Relaxed surfaces of CsBe6Si9P15 (Cm)

Miller indices refer to the conventional cell with roughly a = 86.2 Å, b = 3.6 Å, c = 7.3 Å, beta = 92.4°. A slab's termination, or an adsorbate's site, needn't be the most stable one. Unless it was free, the lattice is the bulk crystal's, which may come from another functional.

A (512) slab (60 Be, 10 Cs, 150 P and 90 Si atoms), relaxed in r2SCAN+rVV10 with the first 112 atoms held:
310
Lattice="10.2297 0 0 5.0104 43.7287 0 0 0 28.8398" pbc="T T F"
P 7.171 41.34 12.204
P 12.286 41.34 12.204
Si 8.468 34.769 12.332
Si 13.582 34.769 12.332
Si 4.672 13.155 12.365
Si 9.807 13.152 12.384
Si 0.864 6.533 12.494
Si 5.979 6.529 12.493
P 7.205 28.183 12.456
P 12.324 28.182 12.459
Si 8.504 21.749 12.61
P 9.729 43.674 12.619
P 14.843 43.673 12.619
Si 2.125 15.687 12.826
Be 5.91 37.277 12.779
Be 11.025 37.277 12.779
Be 3.423 9.038 12.942
Be 8.535 9.039 12.939
P 4.65 30.865 12.935
P 9.764 30.861 12.935
P 2.16 2.625 13.096
P 7.276 2.625 13.097
Si 5.958 24.291 13.074
Si 11.05 24.294 13.052
Si 8.468 39.783 13.225
Si 13.583 39.783 13.225
Si 11.094 11.532 13.384
Si 5.979 11.554 13.388
P 7.207 33.197 13.351
P 12.322 33.197 13.35
P 4.718 4.957 13.512
P 9.833 4.96 13.513
Be 3.389 26.794 13.509
Be 8.504 26.807 13.511
Cs 12.356 20.052 13.605
P 7.242 20.221 13.636
Be 5.911 42.291 13.672
Be 11.025 42.291 13.672
P 8.466 14.298 13.807
P 4.65 35.877 13.828
P 9.764 35.877 13.828
P 3.492 14.273 13.943
P 2.162 7.639 13.992
P 7.274 7.64 13.988
P 4.619 22.726 14.017
Si 5.945 29.307 13.955
Si 11.062 29.306 13.958
Si 3.457 1.069 14.118
Si 8.572 1.068 14.118
P 9.866 22.703 14.145
P 7.207 38.211 14.244
P 12.322 38.211 14.244
P 11.094 16.768 14.318
Cs 5.98 16.937 14.348
P 4.718 9.974 14.406
P 9.833 9.959 14.403
Be 8.504 31.813 14.403
Be 13.618 31.816 14.403
Be 0.9 3.576 14.565
Be 6.015 3.576 14.565
P 7.243 25.416 14.562
P 12.358 25.389 14.557
P 9.764 40.891 14.721
P 14.879 40.891 14.721
Si 5.946 34.32 14.85
Si 11.061 34.321 14.849
Si 2.151 12.707 14.883
Si 7.285 12.704 14.902
Si 3.457 6.08 15.011
Si 8.572 6.084 15.012
P 4.684 27.735 14.973
P 9.802 27.734 14.977
Si 5.982 21.3 15.128
P 7.207 43.225 15.137
P 12.322 43.225 15.137
Si 9.833 15.239 15.344
Be 8.504 36.829 15.296
Be 13.619 36.828 15.296
Be 6.013 8.59 15.456
Be 11.132 8.59 15.46
P 7.243 30.413 15.452
P 12.358 30.417 15.453
P 4.754 2.176 15.615
P 9.869 2.177 15.614
Si 3.436 23.842 15.592
Si 8.528 23.846 15.57
Si 5.946 39.334 15.743
Si 11.061 39.335 15.743
Si 3.457 11.105 15.906
Si 8.572 11.083 15.902
P 4.686 32.748 15.868
P 9.8 32.749 15.868
P 2.197 4.509 16.03
P 7.312 4.512 16.03
Be 11.097 26.345 16.026
Be 5.982 26.359 16.029
Cs 9.835 19.604 16.123
P 4.721 19.773 16.154
Be 8.504 41.843 16.189
Be 13.619 41.843 16.19
P 5.945 13.849 16.325
P 7.243 35.429 16.346
P 12.358 35.428 16.346
P 4.753 7.191 16.506
P 9.871 7.191 16.509
P 11.2 13.825 16.461
P 12.327 22.277 16.534
Si 3.423 28.858 16.473
Si 8.541 28.858 16.475
Si 0.936 0.62 16.636
Si 6.051 0.619 16.636
P 7.345 22.254 16.663
Cs 7.401 22.798 7.794
P 7.673 34.611 8.419
P 12.795 34.611 8.422
P 5.213 6.426 8.625
P 10.315 6.407 8.596
Si 10.124 12.982 8.645
Cs 11.471 17.328 8.587
P 3.73 14.634 8.652
P 7.837 16.014 8.737
P 12.642 21.823 8.665
P 9.243 36.193 8.727
P 14.356 36.198 8.731
Si 7.895 41.064 8.839
Si 13.009 41.064 8.839
P 1.649 8.008 8.868
P 3.972 23.195 8.929
Si 3.989 1.5 9.036
Si 9.104 1.503 9.038
P 6.746 8.023 8.951
Si 11.47 29.592 9.009
Be 6.416 42.724 9.018
Be 11.531 42.725 9.018
P 10.328 24.393 9.063
Be 7.946 27.84 9.074
Be 12.801 27.789 9.061
P 6.146 17.182 9.181
Si 6.357 29.446 9.199
P 7.149 39.06 9.173
P 12.261 39.06 9.172
P 4.718 11.112 9.333
Si 5.489 13.188 9.257
Si 7.799 13.816 9.295
P 7.073 26.029 9.352
P 9.804 10.984 9.452
P 11.988 25.868 9.589
Be 8.224 32.999 9.642
Be 13.362 33.003 9.647
Si 2.004 13.508 9.729
P 9.821 41.736 9.693
P 14.935 41.735 9.693
Be 0.669 4.806 9.821
Be 5.787 4.802 9.824
Si 5.902 35.2 9.78
Si 11.014 35.19 9.777
Si 3.41 7.019 9.95
P 4.453 28.512 9.934
Si 8.538 6.996 9.95
P 9.682 28.631 9.971
P 2.207 0.583 10.061
P 7.322 0.585 10.061
Si 11.065 22.48 10.173
Be 8.442 37.603 10.199
Be 13.55 37.604 10.202
Si 4.633 15.914 10.326
P 12.307 31.252 10.343
Be 11.061 9.374 10.36
Be 5.91 9.509 10.367
P 7.138 31.249 10.374
P 4.697 3.091 10.527
P 9.814 3.091 10.53
Si 3.295 24.554 10.634
Si 8.568 24.931 10.56
Si 5.906 40.106 10.73
Si 11.02 40.107 10.73
Si 8.433 12.019 10.838
Cs 5.112 20.279 10.806
P 9.649 20.881 10.82
Si 3.299 11.925 10.851
Be 5.981 27.144 10.9
P 4.715 33.593 10.894
P 9.821 33.576 10.888
P 2.252 5.386 11.05
Be 11.032 27.259 11.025
P 7.367 5.377 11.055
Be 8.461 42.745 11.136
Be 13.576 42.744 11.136
P 6.067 14.447 11.244
P 10.979 14.725 11.235
P 7.128 36.336 11.342
P 12.237 36.331 11.342
P 4.656 8.142 11.503
P 9.758 8.116 11.508
P 7.223 23.247 11.465
Si 8.477 29.782 11.471
Si 13.591 29.774 11.461
Si 0.873 1.557 11.612
Si 5.987 1.558 11.612
P 3.369 17.166 11.665
P 4.574 38.591 11.711
P 9.69 38.592 11.711
Cs 8.765 17.565 11.784
P 12.414 23.056 11.84
P 2.085 10.355 11.872
P 7.205 10.419 11.868
Be 5.934 32.213 11.915
Be 11.062 32.196 11.893
P 4.642 25.805 11.996
Be 3.448 3.984 12.072
Be 8.568 3.98 12.076
P 9.799 25.921 12.131
P 4.639 37.812 16.828
P 9.754 37.811 16.828
P 2.198 9.499 16.893
P 7.33 9.497 16.933
P 8.668 16.36 16.882
Be 5.978 31.401 16.888
Be 11.093 31.406 16.889
Be 3.446 3.104 17.114
Be 8.558 3.103 17.109
Cs 3.388 16.384 17.065
P 4.667 25.01 17.112
P 9.761 25.012 17.075
P 7.17 40.443 17.198
P 12.284 40.444 17.198
Si 8.527 33.834 17.317
Si 13.643 33.835 17.317
P 12.302 27.308 17.449
Si 0.912 5.599 17.472
Si 6.038 5.614 17.482
Si 10.019 12.139 17.456
Si 4.821 12.237 17.458
P 7.2 27.292 17.46
P 9.831 42.819 17.629
P 14.949 42.816 17.629
Si 3.522 20.874 17.656
Si 7.476 14.754 17.837
P 4.775 30.023 17.921
P 9.883 30.04 17.924
Be 6.025 36.466 17.893
Be 11.14 36.465 17.893
Be 3.532 8.164 17.986
Be 8.715 8.207 18.076
Si 11.074 23.441 18.085
Si 6.052 23.502 18.079
P 2.205 1.672 18.19
P 7.327 1.664 18.186
Si 8.37 38.902 18.336
Si 13.484 38.902 18.336
P 7.208 32.349 18.421
P 12.328 32.348 18.42
Si 6.163 10.64 18.475
P 4.727 4.132 18.578
P 9.809 4.146 18.575
Si 11.381 10.552 18.61
Be 3.374 26.039 18.586
Be 8.491 26.008 18.609
P 2.242 19.375 18.749
Be 5.932 41.388 18.702
Be 11.045 41.39 18.702
P 4.565 35.016 18.85
P 8.758 13.241 18.946
P 9.681 35.013 18.851
P 2.069 6.778 19.008
P 7.155 6.84 19.019
Cs 6.973 19.084 19.018
Si 5.961 28.401 19.034
Si 11.089 28.433 19.028
Si 3.637 0.171 19.241
Si 8.757 0.166 19.241
P 4.864 21.926 19.225
P 9.687 21.941 19.172
Be 8.292 30.603 19.169
Be 13.411 30.598 19.162
P 3.595 12.99 19.265
Be 5.711 2.347 19.403
Be 0.578 2.366 19.4
P 6.134 15.622 19.403
P 4.553 9.436 19.477
Si 6.467 34.172 19.541
Si 11.584 34.17 19.541
P 6.998 37.609 19.487
P 12.111 37.61 19.487
P 9.737 9.399 19.607
P 12.173 24.715 19.638
Si 3.952 5.895 19.722
Si 9.065 5.955 19.7
P 7.157 24.596 19.687
Be 13.08 35.866 19.75
P 9.308 40.505 19.679
P 14.424 40.503 19.678
Si 5.686 13.551 19.832
Si 11.669 21.09 19.821
Si 2.934 22.81 19.817
Be 7.966 35.866 19.75
P 7.697 41.904 19.85
P 12.813 41.903 19.85
Be 5.367 7.599 19.948
Be 10.577 7.597 19.926
Cs 10.995 15.681 19.908
Si 7.325 11.897 20.074
P 4.188 27.408 20.087
P 9.307 27.428 20.064
Si 2.896 11.011 20.248
P 7.732 29 20.395
P 12.853 29.004 20.398
Si 8.993 23.725 20.577
P 9.81 1.248 20.791
P 4.688 1.253 20.793

A (51-1) slab (48 Be, 8 Cs, 120 P and 72 Si atoms), relaxed in r2SCAN+rVV10 with the first 139 atoms held:
248
Lattice="8.1212 0 0 2.5217 43.6572 0 0 0 31.807" pbc="T T F"
P 6.56 23.707 12.437
P 3.29 13.609 12.502
Si 3.339 38.006 12.479
P 8.145 3.311 12.603
P 5.012 17.859 12.648
Si 8.179 27.693 12.575
Be 1.657 7.307 12.747
P 7.399 36.656 12.706
Si 8.996 16.495 12.839
P 4.05 26.331 12.77
P 5.717 6.129 12.945
Be 9.033 40.652 12.85
P 2.496 20.472 12.98
Be 5.766 30.347 12.952
P 4.972 39.475 13.048
Si 7.351 9.949 13.119
P 1.706 29.151 13.154
Si 6.606 43.296 13.222
P 3.29 8.602 13.345
Si 3.337 32.984 13.324
P 2.545 41.946 13.449
Be 4.926 12.597 13.491
Be 1.657 2.285 13.593
P 7.402 31.634 13.553
P 0.861 11.419 13.687
Be 9.033 35.631 13.696
P 5.717 1.107 13.791
Si 5.766 25.28 13.805
Si 2.496 15.227 13.863
P 4.972 34.45 13.894
Si 7.351 4.929 13.964
P 6.557 13.892 14.088
P 8.101 18.112 14.15
Cs 1.704 23.805 14.053
Si 6.605 38.274 14.067
P 3.29 3.578 14.191
Si 3.353 27.963 14.177
Be 4.923 7.574 14.335
P 2.545 36.924 14.295
Si 4.117 16.76 14.415
P 7.483 26.612 14.439
Be 4.178 40.92 14.438
P 0.863 6.397 14.534
Cs 5.764 20.909 14.54
Be 9.033 30.601 14.543
P 8.239 39.742 14.637
Si 2.496 10.22 14.706
P 4.972 29.445 14.737
Si 1.702 19.432 14.788
Si 9.872 43.563 14.81
P 6.556 8.866 14.934
Si 6.607 33.252 14.914
P 5.812 42.213 15.037
Be 8.188 12.863 15.077
P 2.543 31.901 15.139
Be 4.923 2.552 15.181
P 4.131 11.687 15.277
Be 4.178 35.896 15.284
P 0.863 1.374 15.379
Si 5.762 15.516 15.448
P 8.239 34.722 15.482
Si 2.496 5.195 15.552
P 4.972 24.242 15.613
P 1.702 14.144 15.679
Si 9.872 38.541 15.656
P 6.556 3.846 15.78
P 3.423 18.394 15.824
Si 6.591 28.228 15.752
Be 8.19 7.842 15.924
P 2.462 26.866 15.946
P 5.811 37.191 15.883
Si 7.408 17.03 16.016
Be 7.445 41.187 16.027
P 4.129 6.664 16.121
Be 4.178 30.882 16.129
P 9.03 21.007 16.157
P 3.384 40.01 16.225
Si 5.762 10.483 16.295
P 8.239 29.685 16.33
Si 2.496 0.174 16.398
P 1.702 9.137 16.522
Si 9.87 33.519 16.5
P 9.078 42.481 16.625
Be 3.337 13.131 16.667
P 5.814 32.169 16.73
Be 8.19 2.819 16.769
P 7.394 11.954 16.863
Be 7.445 36.166 16.872
P 4.129 1.642 16.967
Si 9.029 15.762 17.039
Si 4.178 25.815 16.982
Si 5.762 5.464 17.14
P 3.384 34.985 17.071
Cs 8.237 24.34 17.229
Si 5.017 38.808 17.243
P 4.969 14.427 17.264
P 6.513 18.647 17.326
P 1.702 4.113 17.368
Si 1.765 28.498 17.354
Be 3.335 8.109 17.511
P 9.079 37.459 17.471
Si 2.528 17.294 17.592
P 5.895 27.147 17.616
Be 2.59 41.455 17.615
P 7.396 6.932 17.71
Cs 4.176 21.444 17.716
Be 7.445 31.136 17.719
P 6.651 40.277 17.813
Si 0.908 10.755 17.883
P 3.384 29.98 17.914
Si 5.762 0.441 17.986
Si 8.235 19.967 17.965
P 4.968 9.401 18.111
Si 5.019 33.786 18.09
P 4.224 42.748 18.213
Be 6.599 13.398 18.253
P 9.076 32.436 18.316
Be 3.335 3.087 18.357
P 2.543 12.222 18.453
Be 2.59 36.431 18.461
P 7.396 1.909 18.555
Si 4.174 16.051 18.624
Si 0.908 5.73 18.729
P 6.651 35.257 18.658
P 3.383 24.777 18.789
Si 8.284 39.076 18.832
P 8.235 14.679 18.855
Si 5.003 28.763 18.928
P 4.968 4.381 18.956
P 1.835 18.928 19
Be 6.602 8.377 19.1
P 8.995 27.401 19.123
P 4.223 37.726 19.059
Si 5.82 17.564 19.192
Be 5.857 41.722 19.203
P 2.541 7.199 19.298
P 7.441 21.542 19.333
Be 2.59 31.417 19.305
P 9.917 40.545 19.401
P 5.875 31.019 8.536
Be 4.554 29.595 8.957
P 3.52 33.74 8.964
Si 9.624 33 9.135
Si 2.098 26.639 9.303
Be 8.047 34.586 9.336
P 9.117 36.307 9.319
P 5.501 25.914 9.404
P 4.034 19.623 9.732
P 6.763 39.018 9.745
Si 4.755 38.25 9.875
Be 7.188 30.224 9.973
P 3.247 28.504 10.072
Si 4.976 32.408 10.055
Be 3.177 39.841 10.084
P 4.249 41.573 10.076
Cs 7.633 19.444 10.3
Cs 3.548 23.001 10.369
P 9.084 31.16 10.374
Be 2.5 35.196 10.397
P 7.494 0.638 10.49
Si 7.103 24.998 10.59
Si 8.009 43.523 10.622
P 6.584 33.905 10.716
Be 3.917 1.468 10.833
P 4.984 3.206 10.813
Si 3.518 15.238 10.849
Si 8.222 37.661 10.802
P 1.96 16.997 10.931
P 7.901 22.978 10.853
Si 4.984 27.359 10.982
P 8.937 26.231 11.08
P 4.208 36.42 11.101
Be 5.745 40.461 11.161
P 2.636 5.928 11.261
Si 0.628 5.154 11.399
Be 2.522 30.08 11.396
P 6.577 28.9 11.544
P 9.817 39.187 11.462
Si 3.362 42.939 11.54
Be 7.22 6.798 11.61
Si 3.255 18.858 11.563
P 8.283 8.539 11.689
Si 5.543 15.876 11.711
Si 8.213 32.739 11.786
Be 6.463 2.073 11.891
Si 3.804 10.311 11.855
P 4.162 31.386 11.941
P 7.456 41.701 11.852
P 5.812 11.184 12.028
Be 5.787 35.373 12.105
P 2.434 0.815 12.209
Si 7.59 14.714 12.222
Si 4.121 4.576 12.287
Be 1.237 12.962 12.311
P 9.871 34.219 12.285
Si 8.519 34.394 19.323
Si 4.17 11.028 19.457
Si 0.828 0.559 19.594
P 8.255 9.667 19.646
P 6.641 30.305 19.618
Be 6.157 36.965 19.711
Be 1.735 13.665 19.829
P 4.24 32.748 19.899
P 7.532 43.092 19.914
Be 6.547 3.395 19.999
P 2.336 2.13 20.138
P 5.773 12.467 20.121
Si 8.615 29.324 20.066
Si 3.654 39.668 20.078
Si 7.538 16.34 20.228
Si 4.084 5.859 20.325
Si 2.519 26.3 20.261
P 3.381 14.949 20.363
P 9.515 36.028 20.363
Be 9.428 42.234 20.515
P 7.912 37.673 20.623
P 8.226 4.751 20.652
Be 1.703 8.703 20.731
Si 4.266 1.374 20.808
P 3.798 28.224 20.834
P 5.579 7.44 20.887
Si 1.151 17.83 20.914
P 5.2 18.943 20.854
Si 7.198 19.968 20.863
Cs 6.388 25.735 20.916
Si 7.384 11.16 21.052
P 2.327 29.954 21.121
P 4.673 41.274 21.119
Be 1.966 3.861 21.24
Cs 2.537 22.012 21.22
P 3.344 10.077 21.385
Be 4.994 14.026 21.44
P 3.074 42.88 21.433
Si 7.521 6.704 21.534
P 8.809 12.8 21.634
P 5.316 2.939 21.862
Si 2.991 16.557 21.891
Be 5.211 9.191 21.969
P 6.507 15.499 22.045
P 3.725 4.536 22.146
Si 2.648 12.066 22.247
P 8.588 19.374 22.389
P 8.582 8.245 22.595
Be 8.416 14.648 22.64
Si 5.154 17.46 22.673
P 6.996 9.836 22.861
P 3.716 13.577 23.328
P 2.158 15.19 23.534

A (51-1) slab (48 Be, 8 Cs, 120 P and 72 Si atoms), relaxed in r2SCAN+rVV10 with the first 139 atoms held:
248
Lattice="8.1212 0 0 2.5217 43.6572 0 0 0 31.807" pbc="T T F"
P 6.56 23.707 12.437
P 3.29 13.609 12.502
Si 3.339 38.006 12.479
P 8.145 3.311 12.603
P 5.012 17.859 12.648
Si 8.179 27.693 12.575
Be 1.657 7.307 12.747
P 7.399 36.656 12.706
Si 8.996 16.495 12.839
P 4.05 26.331 12.77
P 5.717 6.129 12.945
Be 9.033 40.652 12.85
P 2.496 20.472 12.98
Be 5.766 30.347 12.952
P 4.972 39.475 13.048
Si 7.351 9.949 13.119
P 1.706 29.151 13.154
Si 6.606 43.296 13.222
P 3.29 8.602 13.345
Si 3.337 32.984 13.324
P 2.545 41.946 13.449
Be 4.926 12.597 13.491
Be 1.657 2.285 13.593
P 7.402 31.634 13.553
P 0.861 11.419 13.687
Be 9.033 35.631 13.696
P 5.717 1.107 13.791
Si 5.766 25.28 13.805
Si 2.496 15.227 13.863
P 4.972 34.45 13.894
Si 7.351 4.929 13.964
P 6.557 13.892 14.088
P 8.101 18.112 14.15
Cs 1.704 23.805 14.053
Si 6.605 38.274 14.067
P 3.29 3.578 14.191
Si 3.353 27.963 14.177
Be 4.923 7.574 14.335
P 2.545 36.924 14.295
Si 4.117 16.76 14.415
P 7.483 26.612 14.439
Be 4.178 40.92 14.438
P 0.863 6.397 14.534
Cs 5.764 20.909 14.54
Be 9.033 30.601 14.543
P 8.239 39.742 14.637
Si 2.496 10.22 14.706
P 4.972 29.445 14.737
Si 1.702 19.432 14.788
Si 9.872 43.563 14.81
P 6.556 8.866 14.934
Si 6.607 33.252 14.914
P 5.812 42.213 15.037
Be 8.188 12.863 15.077
P 2.543 31.901 15.139
Be 4.923 2.552 15.181
P 4.131 11.687 15.277
Be 4.178 35.896 15.284
P 0.863 1.374 15.379
Si 5.762 15.516 15.448
P 8.239 34.722 15.482
Si 2.496 5.195 15.552
P 4.972 24.242 15.613
P 1.702 14.144 15.679
Si 9.872 38.541 15.656
P 6.556 3.846 15.78
P 3.423 18.394 15.824
Si 6.591 28.228 15.752
Be 8.19 7.842 15.924
P 2.462 26.866 15.946
P 5.811 37.191 15.883
Si 7.408 17.03 16.016
Be 7.445 41.187 16.027
P 4.129 6.664 16.121
Be 4.178 30.882 16.129
P 9.03 21.007 16.157
P 3.384 40.01 16.225
Si 5.762 10.483 16.295
P 8.239 29.685 16.33
Si 2.496 0.174 16.398
P 1.702 9.137 16.522
Si 9.87 33.519 16.5
P 9.078 42.481 16.625
Be 3.337 13.131 16.667
P 5.814 32.169 16.73
Be 8.19 2.819 16.769
P 7.394 11.954 16.863
Be 7.445 36.166 16.872
P 4.129 1.642 16.967
Si 9.029 15.762 17.039
Si 4.178 25.815 16.982
Si 5.762 5.464 17.14
P 3.384 34.985 17.071
Cs 8.237 24.34 17.229
Si 5.017 38.808 17.243
P 4.969 14.427 17.264
P 6.513 18.647 17.326
P 1.702 4.113 17.368
Si 1.765 28.498 17.354
Be 3.335 8.109 17.511
P 9.079 37.459 17.471
Si 2.528 17.294 17.592
P 5.895 27.147 17.616
Be 2.59 41.455 17.615
P 7.396 6.932 17.71
Cs 4.176 21.444 17.716
Be 7.445 31.136 17.719
P 6.651 40.277 17.813
Si 0.908 10.755 17.883
P 3.384 29.98 17.914
Si 5.762 0.441 17.986
Si 8.235 19.967 17.965
P 4.968 9.401 18.111
Si 5.019 33.786 18.09
P 4.224 42.748 18.213
Be 6.599 13.398 18.253
P 9.076 32.436 18.316
Be 3.335 3.087 18.357
P 2.543 12.222 18.453
Be 2.59 36.431 18.461
P 7.396 1.909 18.555
Si 4.174 16.051 18.624
Si 0.908 5.73 18.729
P 6.651 35.257 18.658
P 3.383 24.777 18.789
Si 8.284 39.076 18.832
P 8.235 14.679 18.855
Si 5.003 28.763 18.928
P 4.968 4.381 18.956
P 1.835 18.928 19
Be 6.602 8.377 19.1
P 8.995 27.401 19.123
P 4.223 37.726 19.059
Si 5.82 17.564 19.192
Be 5.857 41.722 19.203
P 2.541 7.199 19.298
P 7.441 21.542 19.333
Be 2.59 31.417 19.305
P 9.917 40.545 19.401
P 5.874 31.018 8.536
Be 4.553 29.595 8.957
P 3.52 33.739 8.964
Si 9.624 33 9.134
Si 2.099 26.637 9.302
Be 8.048 34.586 9.336
P 9.117 36.308 9.32
P 5.502 25.916 9.405
P 4.032 19.613 9.736
P 6.763 39.018 9.744
Si 4.755 38.249 9.874
Be 7.188 30.223 9.972
P 3.247 28.502 10.072
Si 4.976 32.407 10.055
Be 3.174 39.838 10.082
P 4.248 41.57 10.079
Cs 7.622 19.429 10.315
Cs 3.538 23 10.363
P 9.085 31.159 10.374
Be 2.501 35.196 10.397
P 7.495 0.638 10.488
Si 7.104 25.001 10.591
Si 8.01 43.523 10.622
Si 3.498 15.176 10.729
P 6.584 33.905 10.716
Be 3.916 1.468 10.832
P 4.984 3.205 10.814
Si 8.221 37.661 10.802
P 1.969 16.995 10.94
P 7.899 22.98 10.852
Si 4.985 27.36 10.983
P 8.938 26.232 11.08
P 4.208 36.42 11.101
Be 5.747 40.461 11.162
P 2.636 5.928 11.261
Si 0.629 5.153 11.397
Be 2.523 30.079 11.396
P 6.577 28.9 11.544
P 9.817 39.187 11.461
Si 3.362 42.94 11.541
Be 7.217 6.794 11.606
Si 3.241 18.846 11.572
P 8.281 8.534 11.692
Si 5.48 15.849 11.715
Si 3.813 10.295 11.843
Si 8.214 32.739 11.786
Be 6.464 2.073 11.891
P 4.162 31.385 11.941
P 7.456 41.701 11.852
P 5.814 11.183 12.024
Be 5.788 35.372 12.105
P 2.434 0.815 12.208
Si 7.571 14.727 12.216
Si 4.12 4.577 12.287
Be 1.234 12.978 12.317
P 9.871 34.219 12.285
Si 8.522 34.395 19.323
Si 4.17 11.028 19.457
Si 0.828 0.559 19.594
P 8.255 9.667 19.646
P 6.644 30.303 19.632
Be 6.156 36.965 19.711
Be 1.735 13.665 19.829
P 4.202 32.794 19.903
P 7.532 43.092 19.914
Be 6.547 3.395 19.999
P 2.336 2.13 20.138
P 5.773 12.467 20.121
Si 8.612 29.325 20.066
Si 3.654 39.667 20.078
Si 7.538 16.339 20.227
Si 2.54 26.328 20.228
Si 4.084 5.859 20.325
P 3.382 14.948 20.364
P 9.516 36.029 20.365
Be 9.429 42.234 20.515
P 7.91 37.674 20.622
P 8.227 4.751 20.651
Be 1.703 8.703 20.731
Si 4.266 1.374 20.808
P 3.799 28.233 20.839
P 5.579 7.44 20.887
Si 1.151 17.829 20.914
P 5.198 18.943 20.854
Si 7.196 19.968 20.862
Cs 6.388 25.736 20.911
Si 7.384 11.16 21.052
P 2.322 29.956 21.127
P 4.673 41.274 21.119
Be 1.967 3.861 21.24
Cs 2.548 21.976 21.218
P 3.344 10.076 21.385
Be 4.994 14.025 21.441
P 3.074 42.88 21.433
Si 7.521 6.704 21.535
P 8.809 12.799 21.634
P 5.316 2.939 21.862
Si 2.988 16.553 21.892
Be 5.212 9.191 21.969
P 6.508 15.499 22.045
P 3.725 4.536 22.146
Si 2.648 12.065 22.247
P 8.58 19.367 22.391
P 8.582 8.244 22.596
Be 8.416 14.646 22.641
Si 5.154 17.456 22.669
P 6.997 9.835 22.862
P 3.716 13.575 23.328
P 2.158 15.188 23.536
